Relaxed structures from a DFT study of Ga on Hf's site near the interface of amorphous HfO2 on amorphous InGaZn4O7

They can include metastable forms and reference structures, such as a clean host or a free molecule. Learned potentials proposed many of the starting structures, and made any amorphous part.

A periodic cell (Ga23Hf79In22O314Zn88, charge +1), relaxed in HSE06:
526
Lattice="11 11 0 -11 11 0 0 0 26.5684" pbc="T T T"
O -6.613 8.625 0.126
O 4.403 8.624 0.093
O -0.053 7.114 0.545
O -0.047 18.124 0.528
O 2.958 6.484 0.636
O 2.947 17.497 0.648
In 1.48 2.514 0.845
O -1.267 20.505 0.843
O -4.227 8.975 0.908
O 6.793 8.977 0.879
O -1.285 9.498 0.883
In 1.469 13.513 0.859
Zn 0.188 21.786 1.04
Zn -3.658 7.106 1.11
Zn 0.156 10.792 1.051
Zn -3.653 18.104 1.086
O -4.833 5.549 1.312
O -4.825 16.547 1.308
Zn -8.138 8.385 1.429
Zn 2.867 8.387 1.377
Zn -5.112 12.801 1.427
Zn 5.909 12.798 1.412
O 1.31 4.48 1.467
O 1.873 9.981 1.459
In 8.005 10.517 1.536
O -5.848 10.986 1.513
O 5.164 10.985 1.486
O 1.297 15.478 1.469
O -9.141 9.966 1.563
In -3.015 10.513 1.564
Zn 4.415 6.009 1.94
O -0.122 1.588 2.006
O -0.135 12.583 2.026
Zn 4.416 17.029 1.956
Zn -0.824 7.915 2.19
Zn -7.679 11.075 2.198
Zn 3.328 11.076 2.156
Zn -0.824 18.92 2.167
O -3.189 12.433 2.285
O 7.832 12.435 2.259
Zn -5.453 9.165 2.493
Zn 5.56 9.182 2.454
O -8.375 12.882 2.484
O 2.624 12.871 2.482
O -5.621 14.247 2.583
O 5.399 14.225 2.589
Ga -1.688 2.363 2.749
O -2.107 4.121 2.686
Zn -4.087 4.369 2.701
O -2.112 15.113 2.697
Zn -4.091 15.371 2.706
O -2.567 7.238 2.788
O 4.263 7.832 2.806
Ga -1.702 13.353 2.771
O -2.564 18.234 2.768
O -6.752 7.821 2.858
Zn 1.478 5.171 3.228
Zn 1.479 16.176 3.219
O 3.459 5.46 3.624
O -3.943 9.955 3.576
O 7.065 9.962 3.55
O 3.46 16.438 3.617
Zn 0.989 1.85 3.729
O 0.116 6.495 3.67
Zn 0.986 12.851 3.729
In 3.739 14.216 3.738
O 0.112 17.5 3.66
In -7.264 14.225 3.752
O -0.714 9.154 3.932
O -0.738 20.161 3.909
O -7.013 10.579 4.04
O 3.994 10.561 3.998
In -1.959 5.692 4.132
In -1.959 16.696 4.124
Zn 8.207 8.644 4.384
Zn -2.781 8.652 4.419
Zn -5.213 11.219 4.41
Zn 5.788 11.215 4.396
O 1.732 14.536 4.44
O -1.034 1.875 4.486
O 1.733 3.536 4.454
Ga 3.709 7.132 4.495
O -1.04 12.866 4.505
O -3.916 4.87 4.625
O 2.216 8.331 4.623
O -3.918 15.877 4.629
Ga 3.66 18.085 4.558
O 2.196 19.338 4.608
Zn -0.852 10.928 4.727
Zn 10.136 10.934 4.707
Ga 0.422 7.926 4.794
Ga 0.402 18.943 4.774
O -5.982 13.08 5.048
O 5.008 13.07 5.044
O -9.732 11.297 5.118
O 1.29 11.306 5.105
Ga -8.268 10.026 5.192
Ga 2.75 10.035 5.177
Zn -4.635 14.369 5.512
Zn 6.354 14.363 5.501
O -2.724 7.177 5.678
O -5.946 7.392 5.702
O 5.064 7.407 5.683
O -2.726 18.187 5.661
O -0.978 4.933 5.868
Zn 1.034 15.669 5.93
O -0.968 15.949 5.862
Zn 1.016 4.637 5.963
Zn -1.445 3.038 6.096
Zn -4.477 6.14 6.085
O -2.093 10.42 6.121
O 8.92 10.448 6.124
Zn -1.439 14.05 6.101
Zn -4.482 17.142 6.093
O 2.341 17.055 6.336
O 2.275 6.011 6.436
O -4.987 10.855 6.4
O 6.03 10.856 6.381
O 0.056 7.911 6.585
O 0.065 18.93 6.573
Ga 1.178 1.317 6.687
Ga 1.19 12.338 6.666
Zn -5.63 8.982 6.767
Zn 5.359 8.994 6.768
Zn -6.336 12.316 6.782
Zn 4.67 12.292 6.776
O -3.234 13.418 6.751
O 7.764 13.422 6.752
O -7.693 9.494 6.896
O 3.357 9.578 6.88
Ga -3.309 11.508 6.948
O 0.449 13.974 6.935
O -5.645 15.511 6.914
O 5.368 15.516 6.907
O 0.428 2.948 6.971
Ga 7.692 11.515 6.958
In -1.536 6.536 7.335
In -1.545 17.555 7.317
Zn -0.823 9.547 7.364
O -8.148 12.111 7.422
O 2.852 12.16 7.436
Zn -0.826 20.562 7.354
Zn 3.686 5.254 7.524
Zn 3.705 16.283 7.497
Zn 1.977 18.617 7.568
Zn 1.91 7.536 7.652
O 0.143 11.257 7.729
O 0.144 0.254 7.777
O -3.354 5.507 8.011
O -3.375 16.525 7.998
O -4.634 8.329 8.367
O 6.329 8.334 8.373
In 6.592 14.648 8.431
In -4.425 14.654 8.444
Ga -8.326 10.427 8.483
Ga 2.676 10.443 8.468
O -5.761 13.013 8.529
O 5.256 13.015 8.508
Zn 0.643 14.878 8.73
O -0.332 16.563 8.74
O -1.623 19.381 8.738
Zn 0.642 3.851 8.777
O -0.337 5.531 8.767
O -1.595 8.373 8.761
O 1.492 9.05 8.842
O -3.286 11.245 8.755
O 7.716 11.254 8.766
O 3.501 6.858 8.917
O 2.609 15.133 8.925
O 3.518 17.87 8.877
O 1.493 20.034 8.867
O 2.609 4.108 8.951
Zn 3.327 13.34 9.211
Zn -7.676 13.325 9.259
Ga 0.282 0.897 9.507
Zn -6.341 8.328 9.458
Zn 4.617 8.34 9.486
Ga 0.256 11.896 9.458
In -4.229 6.432 9.634
O -6.771 10.226 9.589
O 4.203 10.243 9.606
Zn -5.215 11.492 9.574
Zn 5.751 11.53 9.624
In -4.278 17.443 9.621
In -3.271 9.32 9.81
In 7.684 9.328 9.798
O 2.053 11.739 9.848
O -0.298 13.567 9.823
O -8.915 11.726 9.854
O -0.216 2.56 9.961
O -5.641 15.869 10.057
O 5.374 15.882 10.053
In -0.093 19.899 10.246
In -0.048 8.917 10.289
O -0.876 10.843 10.395
O 10.149 10.835 10.426
Zn -2.736 12.34 10.444
O -3.632 14.101 10.417
O 7.385 14.107 10.415
In 3.307 5.459 10.493
Ga -0.704 5.885 10.509
Zn 8.277 12.345 10.452
In 3.331 16.487 10.46
Ga -0.741 16.902 10.47
O -2.556 6.083 10.921
O -4.914 7.963 10.863
O 6.055 7.966 10.873
O -2.585 17.096 10.887
O 4.078 13.088 11.047
O 0.542 7.107 11.056
O -4.077 10.957 11.094
O 6.917 10.976 11.101
O -6.961 13.085 11.104
O 0.491 18.119 11.092
Zn -5.438 14.311 11.38
Zn 5.586 14.334 11.373
O -2.058 8.827 11.506
In -7.591 10.978 11.522
In 3.321 10.967 11.532
O -2.093 19.836 11.479
Zn -2.586 15.251 11.645
Zn -2.546 4.222 11.66
O -0.582 15.541 11.719
O -0.557 4.532 11.774
Zn -0.235 13.611 11.779
Zn -0.183 2.603 11.95
O -9.338 9.813 11.926
O 1.594 9.787 11.94
O 2.302 4.546 12.121
O 3.701 6.875 12.105
O 2.309 15.608 12.091
O 3.72 17.907 12.079
Zn 2.062 18.948 12.12
Zn 2.043 7.929 12.171
Zn -1.584 10.587 12.243
Zn 9.37 10.581 12.237
O -1.912 12.578 12.303
O 9.095 12.575 12.32
Zn 2.751 13.663 12.396
Ga -5.813 7.942 12.549
Zn -2.736 18.364 12.544
Zn -2.684 7.346 12.577
Ga 5.151 7.934 12.578
O -6.259 9.725 12.592
O 4.698 9.721 12.568
Zn -8.276 13.612 12.557
Zn 6.337 10.788 12.935
Zn -4.61 10.777 12.952
O 1.031 12.827 12.977
Zn 0.613 5.377 13.141
Zn 0.578 16.445 13.054
O -5.846 14.984 13.184
O 5.177 15.011 13.184
O 0.986 1.831 13.307
O 6.514 7.008 13.441
O -4.475 7.028 13.46
Zn -9.953 10.861 13.537
O -7.264 11.925 13.481
O 3.752 11.935 13.455
O -2.786 4.067 13.591
Zn 3.504 5.095 13.624
O -2.815 15.092 13.576
Zn 3.513 16.087 13.626
Zn 1.028 10.858 13.69
O 1.372 7.117 13.788
O -4.453 12.603 13.793
O 6.549 12.604 13.802
O 1.387 18.158 13.764
O -1.456 6.61 13.934
O -0.803 9.958 13.889
Ga 8.288 13.239 13.896
Ga -2.729 13.258 13.865
O -1.464 17.666 13.882
O -0.791 20.985 13.874
Zn -4.471 5.067 14.013
Zn -4.519 16.062 14.012
Zn -0.279 8.095 14.345
O -3.827 9.584 14.302
O 7.155 9.572 14.255
Zn -0.276 19.127 14.294
O 2.965 14.198 14.393
O 2.986 3.212 14.501
Zn -6.945 10.285 14.632
Zn 4.063 10.273 14.608
O -0.052 15.282 14.628
O 0.023 4.209 14.703
O 4.509 8.244 14.734
Hf -6.182 13.248 14.709
Hf 4.815 13.24 14.684
O -6.535 8.261 14.752
O 2.169 9.746 14.895
O -8.926 9.85 14.91
Hf 1.143 13.697 14.984
Ga 1.273 2.892 15.108
O 9.277 12.437 15.219
O -1.693 12.533 15.195
Hf 8.692 10.322 15.346
Hf -1.72 16.248 15.33
Hf -1.665 5.179 15.374
O 3.164 5.82 15.404
Hf 2.56 7.748 15.41
Hf -2.255 10.334 15.385
O 3.085 16.765 15.44
Hf 2.593 18.691 15.368
Hf -4.462 7.841 15.54
Hf 6.476 7.835 15.532
O -3.694 5.88 15.642
O 0.966 11.873 15.608
O -3.728 16.901 15.629
O -6.229 11.698 16.04
O 4.74 11.706 16.037
O -5.831 14.795 16.038
O 5.098 14.782 16.046
O -2.533 8.356 16.129
O -2.558 19.345 16.121
O 1.048 1.167 16.222
O -2.806 3.705 16.234
O 0.638 7.947 16.169
O 0.636 19.003 16.152
O -2.792 14.771 16.251
O 7.474 11.437 16.526
O -0.756 10.002 16.634
O -3.462 11.474 16.555
O -0.781 21.001 16.59
O 1.778 3.556 16.845
Hf -9.777 10.071 16.792
O 1.834 14.323 16.805
Hf 1.3 10.292 16.875
O -5.624 6.575 16.994
O 5.362 6.565 17.016
O -5.123 9.102 17.013
O 5.859 9.103 17.015
Hf 3.426 4.718 17.078
Hf 3.385 15.639 17.144
O -1.16 17.033 17.106
O -1.199 6.027 17.151
O -8.121 8.761 17.15
O 2.893 8.789 17.191
Hf 8.67 13.001 17.247
Hf -2.268 13.075 17.235
Hf -4.397 4.712 17.377
O -9.091 11.975 17.407
Hf -4.39 15.719 17.385
Hf -0.903 8.038 17.475
Hf -0.968 19.016 17.459
Hf -5.146 11.073 17.669
Hf 5.806 11.079 17.668
O -0.804 3.563 18.087
O 1.941 11.711 18.084
O -0.751 14.52 18.07
Hf -6.524 7.93 18.17
Hf 4.459 7.939 18.19
O -0.828 1.054 18.293
O 2.975 6.25 18.322
O -0.845 12.042 18.3
O -3.748 13.881 18.349
O 2.981 17.247 18.323
Hf 0.808 2.499 18.441
O 7.233 13.898 18.351
Hf 0.907 13.315 18.514
O -6.119 15.276 18.493
O 4.881 15.275 18.503
O 0.36 20.402 18.604
O 0.32 9.403 18.655
O -3.3 16.856 18.741
O -3.35 5.84 18.759
O -2.257 8.677 18.921
O -6.306 9.895 18.942
O -2.241 19.694 18.916
O 4.725 9.885 18.978
O -3.509 11.306 19.016
O 7.525 11.373 18.957
Hf -1.482 5.171 19.223
O -5.944 12.492 19.186
O 5.072 12.497 19.209
O 2.319 14.821 19.198
Hf -1.45 16.092 19.204
O 2.286 3.8 19.262
O 0.275 6.865 19.334
O 0.302 17.891 19.34
Hf -1.642 10.613 19.573
Hf 9.35 10.642 19.572
O 5.629 7.429 19.828
O -5.383 7.459 19.826
Hf 1.836 5.693 20.088
Hf 4.173 14.238 20.094
Hf -6.822 14.252 20.08
Hf 1.841 16.691 20.088
Hf -3.356 7.72 20.302
Hf 7.656 7.686 20.284
Hf -3.793 12.996 20.331
Hf 7.199 13.02 20.338
O 0.625 2.007 20.435
O -2.363 3.666 20.399
Hf 1.061 8.783 20.381
O -8.645 10.391 20.414
O -2.353 14.65 20.393
Hf 1.062 19.774 20.363
Hf -6.65 10.979 20.546
O 0.637 13.011 20.519
O 2.744 7.583 20.619
O 2.387 10.32 20.572
Hf 4.344 10.981 20.562
O 2.738 18.599 20.632
O -0.065 4.685 20.728
O -0.049 15.684 20.721
O -2.015 12.136 20.842
O 8.982 12.15 20.843
O -2.029 6.433 20.94
O -2.016 17.412 20.929
O -0.135 21.349 21.026
O -0.131 10.351 21.061
O -5.114 14.421 21.102
O 5.876 14.43 21.113
O 3.569 5.019 21.184
O -7.669 12.673 21.167
O 3.325 12.674 21.192
O 3.558 16.011 21.182
O -2.655 9.527 21.283
O 8.336 9.532 21.262
O -4.851 11.524 21.417
O 6.162 11.515 21.404
Hf -0.968 2.763 21.546
Hf -0.98 13.74 21.572
Hf -6.319 7.399 21.669
Hf 4.686 7.387 21.664
Hf -9.428 11.738 21.792
Hf 1.573 11.719 21.847
O 4.707 9.449 21.89
O -6.322 9.463 21.89
O -0.057 19.004 22.048
O -0.052 7.999 22.068
O 6.71 7.988 22.141
O -4.313 8.016 22.16
O 1.391 5.954 22.306
O 1.393 16.958 22.304
Hf -0.791 5.91 22.479
Hf -0.783 16.902 22.466
O -5.255 5.903 22.626
O 5.74 5.895 22.64
Hf 6.585 10.043 22.704
Hf -4.435 10.065 22.73
O -3.168 13.532 22.657
O 7.817 13.536 22.652
Hf -1.133 9.863 22.849
Hf 9.863 9.861 22.816
O -0.148 1.186 22.902
O 1.723 3.279 22.946
O -9.322 9.738 22.917
O -0.163 12.179 22.938
O 1.635 9.735 23.013
O 1.742 14.29 22.989
Hf -4.465 15.076 22.964
Hf 6.536 15.087 22.973
Hf 2.947 4.7 23.131
Hf 2.96 15.717 23.143
O -0.711 3.955 23.186
O -0.704 14.954 23.188
O 3.55 18.252 23.346
O -2.734 5.503 23.435
O 3.554 7.276 23.351
O -2.731 16.494 23.425
Hf 1.526 18.735 23.436
Hf 1.528 7.723 23.463
O 8.28 10.89 23.54
O -2.732 10.888 23.556
O -6.389 14.498 23.623
O 4.618 14.51 23.636
O -8.635 12.016 23.741
O -2.172 8.273 23.783
O 2.339 12.012 23.79
O -2.172 19.28 23.768
Hf -3.9 7.092 24.094
Hf -3.892 18.083 24.084
O -5.276 11.599 24.218
O 5.726 11.601 24.212
Hf 0.54 2.479 24.474
O -0.051 6.728 24.468
O -4.966 8.899 24.5
O 6.058 8.896 24.478
Hf 0.545 13.48 24.493
O -0.043 17.736 24.452
Hf -3.247 12.514 24.649
Hf 7.751 12.515 24.627
O -0.224 9.67 24.733
O -0.182 20.649 24.668
Hf -6.94 12.898 24.842
Hf 4.051 12.903 24.849
Zn -1.862 4.14 24.89
O 2.45 5.681 24.854
Hf -9.149 10.456 24.935
Zn -1.864 15.145 24.884
O 2.455 16.684 24.872
Hf 1.838 10.442 25.006
O -3.823 14.582 24.953
O 7.186 14.586 24.958
O -1.455 2.1 25.071
O -1.462 13.109 25.093
O -5.412 6.128 25.241
O 5.6 6.125 25.245
O 2.171 19.445 25.236
O 2.144 8.417 25.278
Hf -7.102 7.174 25.463
Hf 3.908 7.162 25.451
O 2.392 2.903 25.586
Hf -1.154 8.102 25.645
O 2.395 13.907 25.613
Hf -1.145 19.107 25.622
O -0.013 4.109 25.729
O -7.343 11.033 25.73
O 3.668 11.036 25.734
O -0.019 15.116 25.73
O -2.819 7.014 25.906
O -2.798 18.003 25.889
O 0.827 0.87 26.021
Hf 5.564 10.196 26.035
O 0.809 11.889 26.049
Hf -5.451 10.191 26.066
O -3.721 11.387 26.303
O 7.29 11.39 26.284
Zn -5.088 15.406 26.253
Zn 5.907 15.411 26.253
Hf 1.091 5.641 26.404
O -5.886 13.604 26.362
O 5.118 13.607 26.36
Hf 1.09 16.638 26.406
